Relaxed structures from a DFT study of Ti on Si's site at the Si core of the basal 90° Shockley partial in SiC (P63mc)

They can include metastable forms and reference structures, such as a clean host or a free molecule. Learned potentials proposed many of the starting structures, and made any amorphous part.

The defect in the dipole's cell (C448Si447Ti), relaxed in r2SCAN:
896
Lattice="19.5527 -20.1928 -1.5565 17.7566 20.1928 1.5522 0 0 12.3107" pbc="T T T"
Si 8.975 -2.387 -0.185
C 8.891 -5.505 -0.063
C 17.582 -17.966 -0.013
Si 19.372 -17.342 -0.009
C 19.455 -15.449 -0.01
Si 15.938 -14.797 -0.011
Si 21.244 -14.822 -0.012
C 15.969 -12.907 -0.011
C 21.284 -12.92 -0.013
Si 14.205 -12.278 -0.012
Si 19.512 -12.288 -0.012
Si 24.853 -12.307 -0.02
C 14.204 -10.404 -0.012
C 19.52 -10.395 -0.012
C 24.866 -10.394 -0.015
Si 12.428 -9.793 -0.014
Si 17.742 -9.766 -0.011
Si 23.084 -9.753 -0.013
Si 28.434 -9.758 -0.017
C 12.411 -7.919 -0.019
C 17.719 -7.873 -0.01
C 23.076 -7.842 -0.01
C 28.446 -7.827 -0.01
Si 8.884 -7.354 -0.035
Si 14.17 -7.284 -0.012
Si 19.488 -7.24 -0.01
Si 24.858 -7.194 -0.01
Si 30.244 -7.211 -0.014
C 14.129 -5.407 -0.009
C 19.433 -5.35 -0.008
C 24.826 -5.282 -0.006
C 30.279 -5.303 -0.014
Si 10.645 -4.888 -0.019
Si 5.412 -4.812 -0.021
Si 15.872 -4.749 -0.007
Si 21.197 -4.704 -0.009
Si 32.1 -4.695 -0.008
Si 26.611 -4.609 0.034
C 10.653 -3.057 -0.009
C 5.495 -2.926 -0.019
C 15.77 -2.858 0.001
C 21.077 -2.808 -0.01
C 32.212 -2.791 -0.002
Si 13.986 -2.254 0.003
Si 3.796 -2.237 0.01
Si 19.258 -2.196 -0.005
Si 24.618 -2.103 0.016
Si 30.433 -2.129 -0.029
C 13.781 -0.367 0.027
C 19.047 -0.311 -0.002
C 36.018 -0.304 -0.005
C 4.059 -0.344 0.071
Si 5.935 0.245 0.122
Si 11.989 0.229 0.07
C 26.498 -2.687 0.161
Si 27.143 0.543 0.379
Si 9.405 0.205 1.201
C 8.074 -3.028 1.362
Si 25.058 0.538 1.409
C 8.966 2.096 1.412
C 20.234 -17.979 1.533
C 22.12 -15.464 1.529
C 16.806 -15.434 1.527
Si 18.584 -14.808 1.527
Si 23.92 -14.849 1.521
C 13.325 -12.885 1.528
C 18.623 -12.912 1.527
C 23.954 -12.936 1.521
Si 16.856 -12.283 1.527
Si 22.179 -12.293 1.525
C 11.548 -10.413 1.526
C 16.859 -10.399 1.527
C 22.191 -10.392 1.526
C 27.541 -10.405 1.521
Si 9.772 -9.809 1.524
Si 15.083 -9.778 1.527
Si 20.408 -9.761 1.528
Si 25.761 -9.751 1.524
C 9.765 -7.944 1.511
C 15.062 -7.895 1.526
C 20.39 -7.861 1.529
C 25.763 -7.827 1.528
Si 11.529 -7.327 1.526
Si 16.823 -7.257 1.529
Si 22.166 -7.223 1.529
Si 27.551 -7.184 1.532
C 6.259 -5.456 1.515
C 11.509 -5.465 1.529
C 16.77 -5.372 1.532
C 22.116 -5.328 1.531
C 27.56 -5.262 1.543
Si 8.032 -4.877 1.457
Si 13.241 -4.788 1.529
Si 18.523 -4.726 1.532
Si 23.888 -4.669 1.533
Si 29.393 -4.659 1.529
C 2.896 -2.871 1.541
C 13.166 -2.897 1.541
C 18.407 -2.833 1.535
C 23.756 -2.775 1.541
C 29.466 -2.761 1.526
Si 6.376 -2.358 1.526
Si 11.395 -2.311 1.525
Si 16.605 -2.217 1.542
Si 21.924 -2.172 1.537
Si 33.143 -2.177 1.534
C 21.677 -0.29 1.535
C 33.37 -0.283 1.503
Si 19.881 0.33 1.542
Si 35.169 0.336 1.525
Si 29.929 0.388 1.521
C 14.378 2.178 1.55
C 19.716 2.222 1.543
Si 5.183 2.798 1.544
Si 10.751 2.758 1.515
Si 16.149 2.822 1.546
Si 21.459 2.869 1.542
Si 31.857 2.89 1.544
C 5.249 4.699 1.535
C 10.686 4.661 1.53
C 16.065 4.713 1.542
C 21.391 4.752 1.547
C 31.92 4.776 1.543
Si 7.056 5.31 1.508
Si 12.468 5.316 1.539
Si 17.835 5.356 1.543
Si 28.423 5.455 1.548
C 7.077 7.232 1.526
C 12.443 7.227 1.54
C 17.797 7.251 1.543
C 23.116 7.286 1.549
C 28.424 7.319 1.543
Si 10.655 7.855 1.537
Si 16.012 7.87 1.543
Si 21.34 7.889 1.545
Si 26.65 7.914 1.549
C 10.659 9.773 1.541
C 16.008 9.764 1.543
C 21.329 9.766 1.543
C 26.644 9.775 1.539
Si 14.231 10.401 1.543
Si 19.559 10.397 1.543
Si 24.868 10.383 1.54
C 14.256 12.307 1.546
C 19.575 12.287 1.544
C 24.867 12.25 1.535
Si 16.045 12.928 1.546
Si 21.35 12.899 1.542
C 16.104 14.822 1.549
C 21.393 14.781 1.543
Si 17.9 15.449 1.549
Si 27.667 -2.088 1.621
C 11.154 -0.421 1.591
C 1.35 -0.316 1.551
C 16.386 -0.331 1.558
Si 3.156 0.304 1.567
Si 14.566 0.285 1.583
C 3.355 2.196 1.551
C 30.082 2.282 1.558
C 24.902 2.391 1.552
Si 26.656 2.993 1.606
C 26.661 4.847 1.575
Si 23.141 5.408 1.554
C 18.016 17.346 1.556
Si 16.27 17.993 1.553
C 28.152 -0.237 1.733
C 6.748 -0.522 1.758
C 8.279 -0.527 2.472
Si 8.81 -2.358 2.905
Si 8.883 -7.341 3.045
C 8.88 -5.481 3.02
Si 10.619 -4.833 3.049
Si 24.675 -2.117 3.044
C 30.822 -0.252 3.014
C 24.4 -0.235 3.004
Si 7.941 2.72 2.971
C 7.954 4.644 3.026
C 17.576 -17.965 3.066
Si 19.368 -17.341 3.069
C 19.453 -15.448 3.067
Si 15.949 -14.784 3.067
Si 21.241 -14.821 3.066
C 15.976 -12.899 3.067
C 21.282 -12.919 3.064
Si 14.207 -12.28 3.068
Si 19.511 -12.288 3.066
Si 24.855 -12.309 3.057
C 14.206 -10.407 3.067
C 19.52 -10.395 3.067
C 24.867 -10.396 3.063
Si 12.431 -9.797 3.065
Si 17.741 -9.768 3.067
Si 23.085 -9.754 3.065
Si 28.434 -9.758 3.063
C 12.417 -7.929 3.059
C 17.718 -7.875 3.068
C 23.077 -7.842 3.067
C 28.444 -7.828 3.072
Si 14.172 -7.285 3.063
Si 19.487 -7.241 3.068
Si 24.859 -7.195 3.067
Si 30.239 -7.207 3.074
C 14.131 -5.408 3.064
C 19.431 -5.352 3.071
C 24.832 -5.284 3.067
C 30.269 -5.29 3.083
Si 5.413 -4.818 3.065
Si 15.871 -4.747 3.07
Si 21.195 -4.706 3.07
Si 32.096 -4.699 3.074
Si 26.624 -4.618 3.075
C 5.501 -2.94 3.072
C 10.576 -2.938 3.056
C 15.766 -2.854 3.077
C 21.069 -2.815 3.073
C 32.194 -2.804 3.078
C 26.573 -2.686 3.087
Si 3.791 -2.247 3.08
Si 13.977 -2.248 3.085
Si 19.255 -2.199 3.076
Si 30.422 -2.115 3.069
C 13.695 -0.366 3.14
C 3.977 -0.349 3.11
C 19.036 -0.314 3.074
C 36.008 -0.302 3.076
Si 5.769 0.241 3.146
Si 0.51 0.322 3.094
Si 17.239 0.312 3.086
Si 22.543 0.362 3.051
Si 32.567 0.358 3.052
C 6.069 2.133 3.067
C 11.659 2.12 3.086
C 17.064 2.205 3.082
C 22.347 2.249 3.082
C 32.711 2.253 3.077
Si 2.489 2.832 3.092
Si 13.45 2.783 3.089
Si 18.818 2.845 3.08
Si 24.064 2.932 3.103
Si 34.486 2.869 3.076
Si 29.275 2.995 3.093
C 13.375 4.681 3.08
C 18.736 4.732 3.081
C 24.026 4.803 3.102
C 29.298 4.847 3.083
Si 9.758 5.28 3.064
Si 15.155 5.335 3.082
Si 20.496 5.376 3.084
Si 25.779 5.445 3.109
Si 31.069 5.433 3.082
C 9.758 7.21 3.074
C 15.121 7.238 3.082
C 20.461 7.264 3.083
C 25.768 7.311 3.092
Si 7.978 7.866 3.068
Si 13.333 7.86 3.081
Si 18.682 7.879 3.082
Si 23.992 7.905 3.087
Si 29.309 7.916 3.082
C 13.334 9.765 3.083
C 18.673 9.765 3.082
C 23.984 9.771 3.08
Si 11.556 10.417 3.082
Si 16.9 10.399 3.082
Si 22.212 10.391 3.081
C 11.575 12.338 3.087
C 16.923 12.296 3.084
C 22.219 12.271 3.08
Si 13.373 12.947 3.085
Si 18.703 12.918 3.084
Si 23.992 12.868 3.073
C 13.424 14.846 3.089
C 18.76 14.807 3.087
Si 20.544 15.428 3.084
Si 15.234 15.465 3.089
C 15.349 17.363 3.094
Si 18.92 17.979 3.095
Si 11.818 0.22 3.187
C 27.523 2.377 3.15
Si 27.874 0.565 3.444
Si 8.341 0.214 4.293
C 8.06 -3.007 4.496
Si 29.971 0.536 4.472
C 8.795 2.083 4.502
C 20.233 -17.978 4.607
Si 22.039 -17.358 4.61
C 22.12 -15.463 4.603
C 16.804 -15.436 4.606
Si 18.584 -14.81 4.607
Si 23.92 -14.847 4.596
C 13.321 -12.893 4.607
C 18.622 -12.913 4.606
C 23.954 -12.936 4.596
Si 16.856 -12.283 4.607
Si 22.178 -12.293 4.602
C 11.549 -10.413 4.604
C 16.859 -10.399 4.607
C 22.191 -10.392 4.604
C 27.539 -10.407 4.599
Si 9.773 -9.81 4.599
Si 15.083 -9.777 4.605
Si 20.409 -9.76 4.605
Si 25.761 -9.751 4.602
C 9.766 -7.947 4.584
C 15.061 -7.893 4.604
C 20.392 -7.859 4.607
C 25.762 -7.826 4.607
Si 11.528 -7.324 4.589
Si 16.822 -7.257 4.606
Si 22.169 -7.221 4.607
Si 27.547 -7.177 4.612
C 6.26 -5.463 4.597
C 11.507 -5.46 4.582
C 16.769 -5.372 4.609
C 22.124 -5.323 4.608
C 27.537 -5.243 4.624
Si 8.023 -4.868 4.556
Si 13.247 -4.799 4.603
Si 18.522 -4.726 4.61
Si 23.902 -4.666 4.606
Si 29.344 -4.606 4.608
C 2.9 -2.865 4.621
C 13.18 -2.919 4.613
C 18.403 -2.834 4.613
C 23.804 -2.763 4.599
C 29.344 -2.632 4.604
Si 11.414 -2.365 4.626
Si 6.38 -2.299 4.608
Si 16.605 -2.217 4.617
Si 21.942 -2.171 4.603
Si 33.137 -2.177 4.608
C 1.366 -0.316 4.641
C 16.398 -0.331 4.624
C 21.684 -0.292 4.581
C 33.366 -0.284 4.607
Si 14.59 0.287 4.64
Si 19.883 0.329 4.602
Si 35.164 0.336 4.617
Si 25.112 0.389 4.601
C 3.37 2.19 4.634
C 14.393 2.18 4.623
C 19.714 2.221 4.617
C 24.953 2.287 4.634
C 30.139 2.387 4.622
Si 10.681 2.685 4.598
Si 5.203 2.784 4.627
Si 16.156 2.825 4.621
Si 21.456 2.867 4.618
Si 31.891 2.933 4.618
C 10.653 4.62 4.61
C 5.256 4.689 4.615
C 16.069 4.714 4.62
C 21.389 4.753 4.622
C 31.939 4.806 4.619
Si 7.064 5.297 4.587
Si 12.451 5.296 4.616
Si 17.837 5.357 4.62
Si 23.136 5.418 4.628
Si 28.424 5.444 4.632
C 7.08 7.225 4.603
C 12.435 7.216 4.617
C 17.798 7.252 4.621
C 23.113 7.292 4.625
C 28.425 7.313 4.624
Si 10.652 7.855 4.614
Si 16.013 7.87 4.62
Si 21.338 7.892 4.622
Si 26.65 7.913 4.627
C 10.658 9.773 4.618
C 16.009 9.764 4.621
C 21.328 9.768 4.62
C 26.643 9.773 4.617
Si 14.232 10.403 4.621
Si 19.558 10.397 4.621
Si 24.869 10.385 4.617
C 14.257 12.309 4.623
C 19.574 12.286 4.622
C 24.868 12.255 4.612
Si 16.046 12.929 4.623
Si 21.349 12.898 4.62
C 16.105 14.823 4.626
C 21.393 14.779 4.621
Si 17.9 15.451 4.627
C 18.016 17.349 4.634
Si 16.267 17.994 4.632
Si 27.383 -2.061 4.674
C 6.596 -0.402 4.687
Si 3.184 0.299 4.667
Si 26.665 2.972 4.678
C 26.66 4.832 4.651
C 11.023 -0.535 4.835
C 26.889 -0.23 4.799
C 9.482 -0.555 5.513
Si 8.975 -2.387 5.97
C 17.581 -17.966 6.141
Si 19.372 -17.342 6.146
C 19.455 -15.449 6.145
Si 15.938 -14.798 6.145
Si 21.244 -14.823 6.144
C 15.969 -12.907 6.144
C 21.284 -12.92 6.142
Si 14.205 -12.278 6.144
Si 19.512 -12.288 6.143
Si 24.853 -12.307 6.135
C 14.204 -10.404 6.143
C 19.52 -10.396 6.144
C 24.866 -10.395 6.141
Si 12.428 -9.793 6.142
Si 17.742 -9.766 6.144
Si 23.084 -9.753 6.143
Si 28.434 -9.759 6.139
C 12.411 -7.919 6.137
C 17.719 -7.874 6.145
C 23.076 -7.842 6.146
C 28.445 -7.83 6.145
Si 8.884 -7.354 6.12
Si 14.17 -7.284 6.143
Si 19.488 -7.241 6.146
Si 24.858 -7.195 6.147
Si 30.239 -7.207 6.137
C 8.891 -5.505 6.092
C 14.128 -5.407 6.146
C 19.433 -5.351 6.147
C 30.267 -5.291 6.132
Si 10.645 -4.888 6.136
Si 5.413 -4.812 6.134
Si 15.872 -4.749 6.149
Si 21.197 -4.705 6.146
Si 32.09 -4.692 6.142
C 10.653 -3.057 6.146
C 5.496 -2.926 6.136
C 21.075 -2.81 6.142
C 32.175 -2.786 6.137
Si 19.257 -2.197 6.149
Si 30.385 -2.112 6.126
C 24.226 -0.258 6.104
C 36.018 -0.304 6.149
C 30.645 -0.22 6.08
Si 22.481 0.353 6.13
Si 32.501 0.368 6.125
C 11.686 2.121 6.141
Si 7.953 2.724 6.09
C 7.957 4.647 6.125
Si 9.758 5.284 6.144
Si 7.978 7.865 6.146
C 24.829 -5.282 6.152
Si 26.621 -4.617 6.184
C 15.77 -2.858 6.156
C 26.566 -2.685 6.238
Si 13.986 -2.255 6.158
Si 3.796 -2.237 6.166
Si 24.635 -2.113 6.168
C 13.781 -0.367 6.182
C 4.059 -0.344 6.226
C 19.046 -0.312 6.152
Si 11.988 0.229 6.226
Si 0.505 0.323 6.167
Si 17.234 0.311 6.165
C 6.1 2.142 6.183
C 17.062 2.204 6.162
C 22.339 2.248 6.152
C 32.699 2.254 6.156
C 27.51 2.352 6.23
Si 13.462 2.795 6.153
Si 18.818 2.842 6.159
Si 24.059 2.936 6.156
Si 29.266 2.942 6.177
Si 34.482 2.866 6.158
C 13.38 4.688 6.155
C 18.736 4.73 6.159
C 24.023 4.805 6.16
C 29.291 4.816 6.17
Si 15.157 5.339 6.156
Si 20.496 5.374 6.161
Si 25.779 5.441 6.183
Si 31.062 5.421 6.16
C 9.758 7.211 6.151
C 15.123 7.24 6.158
C 20.461 7.263 6.161
C 25.768 7.308 6.168
Si 13.334 7.859 6.155
Si 18.682 7.879 6.16
Si 23.992 7.904 6.163
Si 29.309 7.917 6.16
C 13.335 9.764 6.157
C 18.673 9.765 6.16
C 23.984 9.77 6.157
Si 11.557 10.413 6.158
Si 16.9 10.398 6.16
Si 22.212 10.39 6.159
C 11.578 12.33 6.161
C 16.923 12.296 6.161
C 22.219 12.27 6.158
Si 13.374 12.946 6.163
Si 18.704 12.918 6.161
Si 23.993 12.865 6.153
C 13.425 14.845 6.166
C 18.761 14.808 6.164
Si 20.545 15.43 6.163
Si 15.233 15.464 6.165
C 15.345 17.363 6.169
Si 18.924 17.98 6.174
Si 5.935 0.244 6.277
Si 27.162 0.537 6.529
Si 9.405 0.205 7.356
C 8.074 -3.028 7.518
Si 8.032 -4.877 7.612
Si 25.067 0.539 7.562
C 8.966 2.096 7.568
C 20.234 -17.979 7.688
C 22.12 -15.464 7.684
C 16.806 -15.434 7.683
Si 18.584 -14.809 7.682
Si 23.92 -14.849 7.677
C 13.324 -12.887 7.684
C 18.623 -12.913 7.682
C 23.954 -12.936 7.676
Si 16.855 -12.283 7.682
Si 22.178 -12.294 7.68
C 11.548 -10.413 7.682
C 16.859 -10.4 7.682
C 22.191 -10.393 7.682
C 27.541 -10.406 7.677
Si 9.772 -9.809 7.679
Si 15.083 -9.778 7.682
Si 20.408 -9.761 7.683
Si 25.761 -9.751 7.68
C 9.765 -7.944 7.667
C 15.062 -7.895 7.681
C 20.39 -7.861 7.685
C 25.763 -7.829 7.684
Si 11.529 -7.327 7.681
Si 16.823 -7.257 7.684
Si 22.166 -7.224 7.685
Si 27.552 -7.186 7.689
C 6.259 -5.456 7.671
C 11.509 -5.465 7.684
C 16.77 -5.372 7.687
C 22.115 -5.329 7.686
C 27.561 -5.267 7.7
Si 13.241 -4.788 7.685
Si 18.523 -4.726 7.687
Si 23.887 -4.671 7.688
Si 29.394 -4.661 7.688
C 2.896 -2.871 7.696
C 13.166 -2.897 7.697
C 18.407 -2.833 7.689
C 23.755 -2.776 7.686
C 29.469 -2.764 7.691
Si 6.376 -2.358 7.681
Si 11.395 -2.311 7.681
Si 16.605 -2.217 7.696
Si 21.925 -2.173 7.685
Si 33.143 -2.177 7.674
Si 27.669 -2.097 7.75
C 11.154 -0.421 7.747
C 1.35 -0.316 7.705
C 16.386 -0.331 7.713
C 21.679 -0.29 7.683
C 33.368 -0.282 7.655
Si 3.156 0.303 7.723
Si 14.565 0.285 7.738
Si 19.883 0.33 7.694
Si 35.168 0.336 7.679
Si 29.928 0.387 7.682
C 3.355 2.196 7.706
C 14.378 2.178 7.705
C 19.717 2.222 7.696
C 30.081 2.282 7.715
C 24.903 2.39 7.709
Si 5.183 2.798 7.699
Si 10.751 2.758 7.67
Si 16.149 2.822 7.701
Si 21.46 2.868 7.694
Si 31.857 2.89 7.7
C 5.249 4.699 7.69
C 10.686 4.661 7.686
C 16.064 4.713 7.697
C 21.391 4.752 7.7
C 26.662 4.844 7.732
C 31.919 4.776 7.699
Si 7.056 5.31 7.663
Si 12.468 5.316 7.694
Si 17.834 5.356 7.698
Si 23.141 5.408 7.705
Si 28.424 5.454 7.705
C 7.078 7.232 7.681
C 12.443 7.226 7.695
C 17.797 7.251 7.698
C 23.116 7.286 7.702
C 28.425 7.318 7.699
Si 10.654 7.854 7.692
Si 16.012 7.869 7.698
Si 21.34 7.889 7.699
Si 26.65 7.914 7.704
C 10.659 9.772 7.696
C 16.009 9.764 7.698
C 21.329 9.766 7.698
C 26.644 9.775 7.694
Si 14.232 10.4 7.698
Si 19.559 10.396 7.698
Si 24.868 10.383 7.695
C 14.257 12.306 7.7
C 19.575 12.287 7.699
C 24.867 12.25 7.69
Si 16.046 12.928 7.7
Si 21.35 12.899 7.697
C 16.105 14.822 7.702
C 21.394 14.781 7.698
Si 17.9 15.449 7.703
C 18.017 17.346 7.708
Si 16.27 17.993 7.704
Si 26.657 2.988 7.76
C 6.747 -0.522 7.913
C 28.153 -0.243 7.891
C 8.279 -0.527 8.627
Si 8.81 -2.358 9.061
Si 7.941 2.72 9.127
C 17.577 -17.965 9.221
Si 19.369 -17.341 9.224
C 19.453 -15.448 9.222
Si 15.947 -14.786 9.222
Si 21.241 -14.821 9.221
C 15.975 -12.901 9.222
C 21.282 -12.919 9.219
Si 14.207 -12.28 9.224
Si 19.51 -12.288 9.221
Si 24.855 -12.309 9.213
C 14.206 -10.407 9.222
C 19.52 -10.396 9.222
C 24.868 -10.395 9.219
Si 12.431 -9.797 9.22
Si 17.741 -9.768 9.222
Si 23.084 -9.754 9.221
Si 28.434 -9.757 9.219
C 12.418 -7.929 9.215
C 17.718 -7.875 9.223
C 23.075 -7.844 9.223
C 28.446 -7.827 9.228
Si 8.883 -7.341 9.201
Si 14.172 -7.285 9.218
Si 19.487 -7.241 9.224
Si 24.857 -7.197 9.223
Si 30.245 -7.212 9.226
C 8.88 -5.481 9.175
C 14.132 -5.408 9.219
C 19.431 -5.352 9.226
C 24.826 -5.289 9.225
C 30.282 -5.305 9.229
Si 5.413 -4.818 9.22
Si 10.619 -4.833 9.204
Si 15.872 -4.747 9.226
Si 21.195 -4.706 9.225
Si 32.107 -4.703 9.223
Si 26.612 -4.618 9.221
C 5.5 -2.94 9.228
C 10.576 -2.938 9.211
C 15.767 -2.854 9.233
C 21.071 -2.814 9.225
C 32.233 -2.81 9.216
C 26.508 -2.706 9.163
Si 3.79 -2.247 9.235
Si 13.977 -2.248 9.24
Si 19.256 -2.198 9.229
Si 24.659 -2.11 9.195
Si 30.471 -2.134 9.222
C 19.037 -0.314 9.227
C 30.825 -0.258 9.171
C 36.008 -0.302 9.229
C 24.386 -0.227 9.156
Si 0.509 0.321 9.248
Si 17.239 0.312 9.241
Si 22.535 0.365 9.201
Si 32.569 0.356 9.207
C 6.069 2.133 9.222
C 11.66 2.12 9.241
C 17.064 2.205 9.237
C 22.342 2.252 9.235
C 32.711 2.251 9.232
Si 2.489 2.832 9.248
Si 13.45 2.783 9.245
Si 18.818 2.845 9.234
Si 34.486 2.869 9.232
C 7.954 4.644 9.181
C 13.375 4.681 9.235
C 18.737 4.732 9.236
C 29.297 4.844 9.24
Si 9.758 5.28 9.22
Si 15.155 5.335 9.237
Si 20.496 5.376 9.238
Si 31.068 5.431 9.238
C 9.758 7.209 9.23
C 15.122 7.238 9.237
C 20.461 7.264 9.238
C 25.768 7.311 9.247
Si 7.978 7.865 9.224
Si 13.333 7.86 9.236
Si 18.682 7.879 9.237
Si 23.992 7.904 9.241
Si 29.309 7.915 9.238
C 13.334 9.765 9.237
C 18.673 9.765 9.237
C 23.983 9.77 9.235
Si 11.556 10.417 9.234
Si 16.9 10.399 9.237
Si 22.212 10.391 9.236
C 11.575 12.338 9.236
C 16.923 12.296 9.239
C 22.219 12.271 9.235
Si 13.373 12.947 9.236
Si 18.703 12.918 9.239
Si 23.992 12.868 9.229
C 13.425 14.846 9.235
C 18.76 14.807 9.241
Si 20.544 15.428 9.239
Si 15.234 15.465 9.239
C 15.35 17.363 9.237
Si 18.92 17.979 9.249
C 13.695 -0.366 9.295
C 3.976 -0.349 9.265
Si 5.768 0.241 9.301
Si 11.818 0.22 9.342
C 27.524 2.37 9.309
Si 24.055 2.942 9.254
Si 29.275 2.991 9.25
C 24.023 4.809 9.254
Si 25.778 5.445 9.264
Si 27.853 0.549 9.605
Si 8.34 0.214 10.448
Si 29.971 0.518 10.632
C 9.766 -7.947 10.739
Si 11.528 -7.324 10.745
C 11.507 -5.46 10.737
Si 8.023 -4.869 10.711
C 8.06 -3.007 10.651
C 21.679 -0.289 10.735
C 8.795 2.083 10.658
Si 7.064 5.297 10.743
C 20.233 -17.978 10.762
Si 22.039 -17.358 10.766
C 22.12 -15.463 10.758
C 16.804 -15.436 10.761
Si 18.583 -14.81 10.762
Si 23.92 -14.847 10.752
C 13.321 -12.893 10.762
C 18.622 -12.914 10.761
C 23.954 -12.936 10.752
Si 16.856 -12.283 10.762
Si 22.178 -12.293 10.757
C 11.549 -10.413 10.759
C 16.859 -10.399 10.762
C 22.191 -10.393 10.76
C 27.54 -10.407 10.754
Si 9.773 -9.81 10.754
Si 15.083 -9.777 10.76
Si 20.408 -9.76 10.761
Si 25.763 -9.749 10.758
C 15.061 -7.893 10.759
C 20.392 -7.859 10.762
C 25.765 -7.822 10.762
Si 16.822 -7.257 10.762
Si 22.168 -7.221 10.762
Si 27.551 -7.167 10.767
C 6.26 -5.463 10.752
C 16.769 -5.372 10.764
C 22.121 -5.323 10.763
C 27.55 -5.214 10.778
Si 13.247 -4.799 10.759
Si 18.523 -4.726 10.765
Si 23.898 -4.664 10.761
Si 29.392 -4.614 10.761
C 2.898 -2.865 10.776
C 13.181 -2.919 10.768
C 18.405 -2.833 10.768
C 23.796 -2.761 10.754
C 29.523 -2.702 10.752
Si 11.415 -2.365 10.781
Si 6.38 -2.299 10.764
Si 16.607 -2.217 10.772
Si 21.937 -2.169 10.758
Si 33.152 -2.18 10.763
Ti 27.465 -2.071 10.828
C 6.596 -0.402 10.843
C 1.365 -0.317 10.796
C 16.399 -0.331 10.779
C 33.37 -0.286 10.761
Si 3.184 0.299 10.822
Si 14.591 0.287 10.795
Si 19.88 0.33 10.757
Si 35.166 0.336 10.772
Si 25.065 0.424 10.758
C 3.369 2.19 10.79
C 14.394 2.18 10.778
C 19.711 2.222 10.772
C 24.931 2.311 10.788
C 30.135 2.374 10.778
Si 10.681 2.685 10.754
Si 5.203 2.784 10.783
Si 16.157 2.825 10.776
Si 21.452 2.869 10.773
Si 31.888 2.928 10.774
Si 26.656 2.969 10.835
C 10.653 4.62 10.765
C 5.256 4.689 10.77
C 16.069 4.714 10.775
C 21.388 4.754 10.777
C 26.657 4.831 10.805
C 31.937 4.801 10.775
Si 12.451 5.296 10.771
Si 17.837 5.357 10.775
Si 23.135 5.421 10.783
Si 28.422 5.443 10.787
C 7.08 7.225 10.759
C 12.435 7.216 10.773
C 17.798 7.252 10.776
C 23.112 7.294 10.78
C 28.424 7.312 10.779
Si 10.652 7.855 10.769
Si 16.013 7.87 10.775
Si 21.337 7.892 10.777
Si 26.65 7.913 10.782
C 10.659 9.774 10.773
C 16.009 9.765 10.776
C 21.327 9.768 10.775
C 26.643 9.773 10.772
Si 14.232 10.403 10.775
Si 19.558 10.397 10.776
Si 24.869 10.384 10.773
C 14.256 12.309 10.777
C 19.574 12.287 10.777
C 24.868 12.254 10.767
Si 16.045 12.929 10.777
Si 21.349 12.898 10.775
C 16.104 14.824 10.779
C 21.393 14.779 10.776
Si 17.899 15.451 10.781
C 18.015 17.349 10.786
Si 16.266 17.994 10.783
C 11.024 -0.535 10.991
C 26.801 -0.164 10.96
C 9.482 -0.555 11.668
C 30.656 -0.229 12.237
Si 7.953 2.724 12.245
C 24.207 -0.25 12.265
Si 0.505 0.323 12.323
Si 17.234 0.311 12.321
Si 22.467 0.357 12.289
Si 32.506 0.366 12.281
C 6.1 2.142 12.338
C 11.686 2.121 12.297
C 17.062 2.204 12.318
C 22.332 2.252 12.31
C 32.7 2.252 12.311
Si 13.462 2.795 12.308
Si 18.818 2.842 12.315
Si 24.05 2.945 12.313
Si 29.264 2.941 12.332
Si 34.482 2.866 12.313
C 7.957 4.647 12.28
C 13.38 4.688 12.311
C 18.737 4.73 12.315
C 24.02 4.811 12.318
C 29.291 4.815 12.324
Si 9.758 5.284 12.299
Si 15.158 5.339 12.312
Si 20.496 5.375 12.317
Si 25.778 5.443 12.337
Si 31.061 5.421 12.315
C 9.759 7.212 12.307
C 15.123 7.24 12.313
C 20.461 7.263 12.317
C 25.767 7.31 12.323
Si 7.978 7.865 12.301
Si 13.334 7.859 12.311
Si 18.682 7.879 12.315
Si 23.992 7.904 12.319
Si 29.309 7.917 12.315
C 13.336 9.764 12.313
C 18.673 9.765 12.315
C 23.984 9.77 12.313
Si 11.558 10.413 12.313
Si 16.9 10.399 12.315
Si 22.211 10.391 12.314
C 11.58 12.328 12.317
C 16.922 12.297 12.317
C 22.219 12.27 12.313
Si 13.375 12.946 12.318
Si 18.703 12.919 12.316
Si 23.993 12.865 12.308
C 13.429 14.844 12.321
C 18.759 14.809 12.319
Si 20.545 15.43 12.318
Si 15.236 15.464 12.321
C 15.355 17.362 12.324
Si 18.921 17.98 12.33
C 27.508 2.356 12.388
